Relaxed structures from a DFT study of SiMe3(NMe2) adsorbed on bare W(110)

They can include metastable forms and reference structures, such as a clean host or a free molecule. Learned potentials proposed many of the starting structures, and made any amorphous part.

A slab (C5H15NSiW64), relaxed in r2SCAN+rVV10 with the first 32 atoms held:
86
Lattice="10.9511 0 0 -3.6504 10.3248 0 0 0 28" pbc="T T F"
W 0.913 1.291 5
W 3.65 1.291 5
W 6.388 1.291 5
W 9.126 1.291 5
W 0 3.872 5
W 2.738 3.872 5
W 5.476 3.872 5
W 8.213 3.872 5
W -0.913 6.453 5
W 1.825 6.453 5
W 4.563 6.453 5
W 7.301 6.453 5
W -1.825 9.034 5
W 0.913 9.034 5
W 3.65 9.034 5
W 6.388 9.034 5
W 0 0 7.235
W 2.738 0 7.235
W 5.476 0 7.235
W 8.213 0 7.235
W -0.913 2.581 7.235
W 1.825 2.581 7.235
W 4.563 2.581 7.235
W 7.301 2.581 7.235
W -1.825 5.162 7.235
W 0.913 5.162 7.235
W 3.65 5.162 7.235
W 6.388 5.162 7.235
W -2.738 7.744 7.235
W 0 7.744 7.235
W 2.738 7.744 7.235
W 5.476 7.744 7.235
W 0.911 1.289 9.477
W 3.653 1.293 9.473
W 6.388 1.293 9.473
W 9.126 1.29 9.48
W -0.003 3.873 9.472
W 2.741 3.873 9.48
W 5.46 3.883 9.492
W 8.211 3.872 9.473
W 1.839 6.443 9.486
W 4.563 6.45 9.48
W -0.911 6.453 9.474
W 7.3 6.45 9.474
W -1.824 9.033 9.481
W 0.913 9.033 9.474
W 3.649 9.036 9.472
W 6.389 9.036 9.478
W 5.475 -0.001 11.63
W 8.217 0.009 11.643
W 1.811 2.559 11.611
W 4.548 2.574 11.648
W 7.306 2.577 11.624
W 10.031 2.575 11.643
W -1.824 5.164 11.629
W 0.892 5.155 11.627
W 6.39 5.178 11.648
W -2.73 7.746 11.642
W -0.006 7.748 11.638
W 2.739 7.767 11.626
W 5.493 7.765 11.611
W -0.912 10.317 11.642
W -0.001 0.001 11.65
W 3.654 5.161 11.775
H 1.208 5.472 13.946
H 5.025 2.323 14.045
H 6.773 4.752 14.03
H 2.583 7.382 13.954
N 3.325 5.396 14.154
H 1.867 3.847 14.318
H 4.334 7.268 14.326
C 1.973 4.911 14.521
C 3.358 6.831 14.526
H 3.457 2.264 14.879
C 4.468 2.67 14.932
C 6.275 5.165 14.924
H 6.348 6.252 14.883
Si 4.555 4.51 15.186
H 1.746 5.114 15.575
H 3.094 6.975 15.581
H 4.971 2.191 15.78
H 6.892 4.825 15.764
C 4.12 4.84 16.982
H 3.122 4.498 17.263
H 4.215 5.889 17.265
H 4.832 4.278 17.594

A slab (C5H15NSiW64), relaxed in r2SCAN+rVV10 with the first 32 atoms held:
86
Lattice="10.9511 0 0 -3.6504 10.3248 0 0 0 28" pbc="T T F"
W 0.913 1.291 5
W 3.65 1.291 5
W 6.388 1.291 5
W 9.126 1.291 5
W 0 3.872 5
W 2.738 3.872 5
W 5.476 3.872 5
W 8.213 3.872 5
W -0.913 6.453 5
W 1.825 6.453 5
W 4.563 6.453 5
W 7.301 6.453 5
W -1.825 9.034 5
W 0.913 9.034 5
W 3.65 9.034 5
W 6.388 9.034 5
W 0 0 7.235
W 2.738 0 7.235
W 5.476 0 7.235
W 8.213 0 7.235
W -0.913 2.581 7.235
W 1.825 2.581 7.235
W 4.563 2.581 7.235
W 7.301 2.581 7.235
W -1.825 5.162 7.235
W 0.913 5.162 7.235
W 3.65 5.162 7.235
W 6.388 5.162 7.235
W -2.738 7.744 7.235
W 0 7.744 7.235
W 2.738 7.744 7.235
W 5.476 7.744 7.235
W 0.913 1.293 9.474
W 3.65 1.294 9.48
W 6.374 1.3 9.487
W 9.125 1.291 9.474
W 0.002 3.872 9.473
W 2.754 3.861 9.492
W 5.472 3.871 9.48
W 8.216 3.871 9.472
W -0.913 6.453 9.479
W 1.826 6.451 9.473
W 4.561 6.451 9.473
W 7.302 6.455 9.477
W -1.826 9.033 9.478
W 0.914 9.032 9.472
W 3.65 9.035 9.474
W 6.387 9.035 9.481
W -0.913 2.58 11.63
W 1.823 2.565 11.647
W 7.322 2.589 11.627
W -1.818 5.168 11.643
W 0.906 5.166 11.623
W 3.665 5.169 11.649
W 6.403 5.185 11.611
W -2.736 7.743 11.65
W -0.003 7.735 11.643
W 2.739 7.745 11.629
W 5.475 7.752 11.642
W -0.929 10.304 11.612
W 1.825 10.302 11.626
W 4.569 10.32 11.639
W 7.293 10.323 11.643
W 4.559 2.583 11.775
H 7.004 2.286 13.947
H 5.636 0.372 13.962
H 3.137 5.4 14.011
H 1.434 2.95 14.053
N 4.887 2.354 14.156
H 3.884 0.479 14.325
H 6.339 3.908 14.33
C 4.858 0.919 14.53
C 6.238 2.842 14.525
H 4.721 5.495 14.816
H 1.886 1.471 14.924
C 1.944 2.559 14.949
C 3.717 5.077 14.894
Si 3.656 3.242 15.184
H 5.116 0.776 15.587
H 6.464 2.634 15.578
H 3.221 5.57 15.739
H 1.33 2.903 15.79
C 4.122 2.963 16.982
H 5.091 3.387 17.249
H 4.112 1.913 17.281
H 3.372 3.474 17.591

A slab (C5H15NSiW64), relaxed in r2SCAN+rVV10 with the first 32 atoms held:
86
Lattice="10.9511 0 0 -3.6504 10.3248 0 0 0 28" pbc="T T F"
W 0.913 1.291 5
W 3.65 1.291 5
W 6.388 1.291 5
W 9.126 1.291 5
W 0 3.872 5
W 2.738 3.872 5
W 5.476 3.872 5
W 8.213 3.872 5
W -0.913 6.453 5
W 1.825 6.453 5
W 4.563 6.453 5
W 7.301 6.453 5
W -1.825 9.034 5
W 0.913 9.034 5
W 3.65 9.034 5
W 6.388 9.034 5
W 0 0 7.235
W 2.738 0 7.235
W 5.476 0 7.235
W 8.213 0 7.235
W -0.913 2.581 7.235
W 1.825 2.581 7.235
W 4.563 2.581 7.235
W 7.301 2.581 7.235
W -1.825 5.162 7.235
W 0.913 5.162 7.235
W 3.65 5.162 7.235
W 6.388 5.162 7.235
W -2.738 7.744 7.235
W 0 7.744 7.235
W 2.738 7.744 7.235
W 5.476 7.744 7.235
W 0.911 1.291 9.477
W 3.652 1.29 9.473
W 6.404 1.28 9.487
W 9.129 1.291 9.482
W 0 3.872 9.478
W 2.739 3.87 9.481
W 5.475 3.871 9.471
W 8.213 3.872 9.473
W -0.913 6.454 9.477
W 1.824 6.451 9.478
W 4.566 6.452 9.475
W 7.299 6.455 9.472
W -1.825 9.034 9.47
W 0.913 9.036 9.474
W 3.654 9.038 9.48
W 6.374 9.045 9.49
W 0.013 0.003 11.631
W 2.746 0.002 11.631
W 1.836 2.585 11.637
W 4.563 2.583 11.641
W 7.294 2.591 11.613
W -1.828 5.175 11.629
W 0.913 5.164 11.643
W 3.649 5.153 11.641
W 6.389 5.156 11.641
W -2.734 7.74 11.632
W -0.008 7.744 11.643
W 2.723 7.727 11.613
W 5.477 7.722 11.627
W 1.819 10.314 11.632
W -0.91 2.588 11.65
W 8.218 0.008 11.794
H -0.729 2.792 13.954
H -3.274 9.831 14.02
H 2.386 10.013 14.134
H 3.804 8.135 14.212
H 5.58 8.295 14.159
N 4.504 10.139 14.209
H 6.661 1.301 14.541
H 8.534 2.998 14.5
C 4.656 8.708 14.585
C 6.812 0.233 14.694
C 9.495 2.547 14.752
C -3.542 10.204 15.022
Si 9.416 0.736 15.164
H 0.903 0.571 15.313
H -1.064 3.075 15.629
H 4.698 8.58 15.675
H 7.454 9.335 15.684
H 3.033 10.307 15.753
C 8.92 0.674 16.974
H 8.061 1.31 17.195
H 5.058 9.997 17.352
H 9.763 1.062 17.553

A slab (C5H15NSiW64), relaxed in r2SCAN+rVV10 with the first 32 atoms held:
86
Lattice="10.9511 0 0 -3.6504 10.3248 0 0 0 28" pbc="T T F"
W 0.913 1.291 5
W 3.65 1.291 5
W 6.388 1.291 5
W 9.126 1.291 5
W 0 3.872 5
W 2.738 3.872 5
W 5.476 3.872 5
W 8.213 3.872 5
W -0.913 6.453 5
W 1.825 6.453 5
W 4.563 6.453 5
W 7.301 6.453 5
W -1.825 9.034 5
W 0.913 9.034 5
W 3.65 9.034 5
W 6.388 9.034 5
W 0 0 7.235
W 2.738 0 7.235
W 5.476 0 7.235
W 8.213 0 7.235
W -0.913 2.581 7.235
W 1.825 2.581 7.235
W 4.563 2.581 7.235
W 7.301 2.581 7.235
W -1.825 5.162 7.235
W 0.913 5.162 7.235
W 3.65 5.162 7.235
W 6.388 5.162 7.235
W -2.738 7.744 7.235
W 0 7.744 7.235
W 2.738 7.744 7.235
W 5.476 7.744 7.235
W 0.912 1.29 9.478
W 3.649 1.292 9.477
W 6.388 1.291 9.47
W 9.124 1.291 9.478
W 0 3.872 9.473
W 2.738 3.869 9.482
W 5.46 3.882 9.49
W 8.211 3.873 9.472
W 1.841 6.442 9.486
W 4.56 6.449 9.48
W -0.913 6.454 9.471
W 7.302 6.45 9.475
W -1.823 9.034 9.48
W 0.914 9.033 9.473
W 3.649 9.034 9.474
W 6.39 9.036 9.479
W 8.209 0.007 11.643
W 4.564 2.569 11.631
W 7.304 2.579 11.633
W 10.025 2.58 11.629
W -1.82 5.163 11.642
W 0.9 5.166 11.612
W 6.408 5.169 11.627
W -2.73 7.747 11.641
W -0.003 7.743 11.64
W 2.745 7.754 11.632
W 5.485 7.763 11.614
W -0.912 10.313 11.636
W 1.826 10.318 11.632
W 7.299 10.323 11.643
W 1.819 2.577 11.652
W 3.645 5.156 11.794
H 1.729 2.295 13.952
H 5.18 2.417 14.038
H 3.166 7.32 14.131
H 5.889 4.924 14.179
N 3.786 5.291 14.209
H 5.419 6.644 14.218
H 0.932 3.81 14.474
H 1.868 6.17 14.525
C 5.177 5.648 14.596
C 1.691 3.072 14.74
C 2.92 6.402 14.687
C 4.735 2.547 15.037
Si 3.355 3.787 15.164
H 4.361 1.563 15.335
H 1.323 2.528 15.618
H 5.563 2.812 15.7
H 5.301 5.659 15.687
H 3.099 6.608 15.749
C 3.221 4.278 16.972
H 2.313 4.847 17.183
H 4.073 4.841 17.355
H 3.162 3.353 17.552

A slab (C5H15NSiW64), relaxed in r2SCAN+rVV10 with the first 32 atoms held:
86
Lattice="10.9511 0 0 -3.6504 10.3248 0 0 0 28" pbc="T T F"
W 0.913 1.291 5
W 3.65 1.291 5
W 6.388 1.291 5
W 9.126 1.291 5
W 0 3.872 5
W 2.738 3.872 5
W 5.476 3.872 5
W 8.213 3.872 5
W -0.913 6.453 5
W 1.825 6.453 5
W 4.563 6.453 5
W 7.301 6.453 5
W -1.825 9.034 5
W 0.913 9.034 5
W 3.65 9.034 5
W 6.388 9.034 5
W 0 0 7.235
W 2.738 0 7.235
W 5.476 0 7.235
W 8.213 0 7.235
W -0.913 2.581 7.235
W 1.825 2.581 7.235
W 4.563 2.581 7.235
W 7.301 2.581 7.235
W -1.825 5.162 7.235
W 0.913 5.162 7.235
W 3.65 5.162 7.235
W 6.388 5.162 7.235
W -2.738 7.744 7.235
W 0 7.744 7.235
W 2.738 7.744 7.235
W 5.476 7.744 7.235
W 0.912 1.291 9.474
W 3.649 1.291 9.481
W 6.388 1.291 9.483
W 9.127 1.29 9.479
W -0.002 3.872 9.478
W 2.739 3.871 9.476
W 5.475 3.873 9.481
W 8.214 3.871 9.479
W -0.911 6.452 9.474
W 1.824 6.455 9.478
W 4.563 6.454 9.474
W 7.302 6.452 9.477
W -1.823 9.034 9.477
W 0.914 9.034 9.479
W 3.651 9.034 9.479
W 6.386 9.036 9.473
W 0 0.001 11.643
W 2.736 0.012 11.632
W 5.479 0.003 11.643
W 8.213 0 11.643
W -0.91 2.574 11.636
W 1.825 2.583 11.646
W 4.562 2.582 11.644
W 7.299 2.577 11.644
W 0.926 5.153 11.625
W 3.649 5.162 11.646
W 6.377 5.16 11.633
W 2.745 7.744 11.637
W 5.474 7.743 11.643
W 8.199 7.753 11.616
W -1.819 5.17 11.67
W -0.005 7.736 11.671
H 8.907 5.444 13.799
H -0.383 7.884 13.79
H 6.53 6.887 14.584
H -2.618 9.567 14.594
H -0.633 4.904 14.776
C -1.571 5.459 14.844
H 0.646 6.796 14.79
C -0.223 7.454 14.842
N -1.385 6.786 15.32
H 8.664 4.898 15.446
H 0.019 8.338 15.434
C 6.646 6.9 15.674
C -2.588 9.449 15.683
H 6.517 5.877 16.034
H -1.688 9.95 16.047
H 5.825 7.497 16.082
H -3.449 9.984 16.093
Si -2.672 7.651 16.165
C -2.406 7.464 18.005
H 8.515 6.414 18.303
H -1.437 7.868 18.307
H 7.773 7.994 18.569

A slab (C5H15NSiW64), relaxed in rev-vdW-DF2 with the first 32 atoms held:
86
Lattice="10.9873 0 0 -3.6624 10.3589 0 0 0 28.0924" pbc="T T F"
W 0.916 1.295 5.016
W 3.662 1.295 5.016
W 6.409 1.295 5.016
W 9.156 1.295 5.016
W 0 3.885 5.016
W 2.747 3.885 5.016
W 5.494 3.885 5.016
W 8.24 3.885 5.016
W -0.916 6.474 5.016
W 1.831 6.474 5.016
W 4.578 6.474 5.016
W 7.325 6.474 5.016
W -1.831 9.064 5.016
W 0.916 9.064 5.016
W 3.662 9.064 5.016
W 6.409 9.064 5.016
W 0 0 7.259
W 2.747 0 7.259
W 5.494 0 7.259
W 8.24 0 7.259
W -0.916 2.59 7.259
W 1.831 2.59 7.259
W 4.578 2.59 7.259
W 7.325 2.59 7.259
W -1.831 5.179 7.259
W 0.916 5.179 7.259
W 3.662 5.179 7.259
W 6.409 5.179 7.259
W -2.747 7.77 7.259
W 0 7.77 7.259
W 2.747 7.77 7.259
W 5.494 7.77 7.259
W 0.916 1.297 9.502
W 3.663 1.299 9.509
W 6.394 1.306 9.514
W 9.155 1.294 9.501
W 0.002 3.885 9.5
W 2.764 3.873 9.519
W 5.49 3.883 9.509
W 8.243 3.885 9.5
W -0.916 6.475 9.507
W 1.832 6.472 9.5
W 4.576 6.473 9.501
W 7.326 6.475 9.504
W -1.831 9.063 9.505
W 0.916 9.062 9.5
W 3.663 9.065 9.5
W 6.409 9.065 9.507
W 6.423 5.202 11.649
W 10.98 0 11.676
W -0.914 2.589 11.663
W 1.83 2.574 11.676
W 7.345 2.599 11.655
W -1.824 5.185 11.677
W 0.912 5.182 11.658
W 3.677 5.186 11.676
W -2.745 7.769 11.682
W -0.002 7.761 11.677
W 2.748 7.769 11.663
W 5.492 7.777 11.675
W -0.932 10.339 11.65
W 1.83 10.337 11.655
W 4.584 10.355 11.671
W 4.572 2.595 11.817
H 5.647 0.383 14.018
H 7.02 2.311 14.011
H 1.439 2.951 14.115
H 3.196 5.443 14.105
N 4.894 2.372 14.229
H 3.887 0.487 14.39
H 6.347 3.94 14.387
C 4.868 0.931 14.599
C 6.249 2.867 14.595
H 1.878 1.48 15.031
C 1.934 2.578 15.035
C 3.728 5.106 15.018
H 4.746 5.52 14.993
Si 3.656 3.258 15.279
H 5.128 0.781 15.663
H 6.48 2.668 15.658
H 1.308 2.942 15.868
H 3.193 5.585 15.857
C 4.12 2.943 17.082
H 4.083 1.882 17.366
H 5.107 3.341 17.356
H 3.377 3.468 17.704

A slab (C5H15NSiW64), relaxed in vdW-DF2 with the first 32 atoms held:
86
Lattice="11.2424 0 0 -3.7475 10.5994 0 0 0 28.7448" pbc="T T F"
W 0.937 1.325 5.133
W 3.747 1.325 5.133
W 6.558 1.325 5.133
W 9.369 1.325 5.133
W 0 3.975 5.133
W 2.811 3.975 5.133
W 5.622 3.975 5.133
W 8.431 3.975 5.133
W -0.937 6.625 5.133
W 1.873 6.625 5.133
W 4.684 6.625 5.133
W 7.495 6.625 5.133
W -1.874 9.274 5.133
W 0.937 9.274 5.133
W 3.747 9.274 5.133
W 6.558 9.274 5.133
W 0 0 7.428
W 2.811 0 7.428
W 5.622 0 7.428
W 8.431 0 7.428
W -0.937 2.65 7.428
W 1.873 2.65 7.428
W 4.684 2.65 7.428
W 7.495 2.65 7.428
W -1.874 5.299 7.428
W 0.937 5.299 7.428
W 3.747 5.299 7.428
W 6.558 5.299 7.428
W -2.811 7.95 7.428
W 0 7.95 7.428
W 2.811 7.95 7.428
W 5.622 7.95 7.428
W 0.937 1.326 9.728
W 3.75 1.329 9.736
W 6.551 1.33 9.733
W 9.369 1.324 9.726
W 0 3.976 9.726
W 2.818 3.97 9.734
W 5.618 3.97 9.736
W 8.432 3.974 9.727
W -0.938 6.625 9.73
W 1.873 6.624 9.726
W 4.684 6.624 9.727
W 7.494 6.623 9.73
W -1.873 9.275 9.73
W 0.937 9.274 9.727
W 3.749 9.274 9.726
W 6.558 9.274 9.732
W -0.937 2.65 11.944
W 1.866 2.642 11.941
W 7.506 2.656 11.935
W 0.935 5.301 11.943
W 3.753 5.309 11.941
W 6.567 5.311 11.939
W 2.811 7.949 11.944
W -0.945 10.587 11.939
W 1.871 10.586 11.935
W 4.686 10.598 11.947
W 4.681 2.652 12.021
W -1.87 5.302 11.952
W -2.81 7.949 11.956
W -0.001 7.945 11.952
W 5.621 7.954 11.951
W 7.49 10.598 11.951
H 5.623 0.463 14.771
H 7.049 2.39 14.773
H 1.733 2.856 14.753
H 3.684 5.423 14.767
H 3.92 0.58 15.231
N 4.966 2.44 15.207
H 6.438 3.985 15.234
C 4.917 0.968 15.44
C 6.359 2.918 15.441
C 2.009 2.701 15.801
C 3.87 5.192 15.82
H 1.892 1.637 16.023
H 4.846 5.608 16.082
Si 3.739 3.346 16.183
H 1.278 3.248 16.406
H 3.114 5.73 16.403
H 5.197 0.702 16.47
H 6.694 2.727 16.472
C 4.082 3.075 18.032
H 4.004 2.022 18.316
H 5.075 3.428 18.324
H 3.35 3.628 18.628
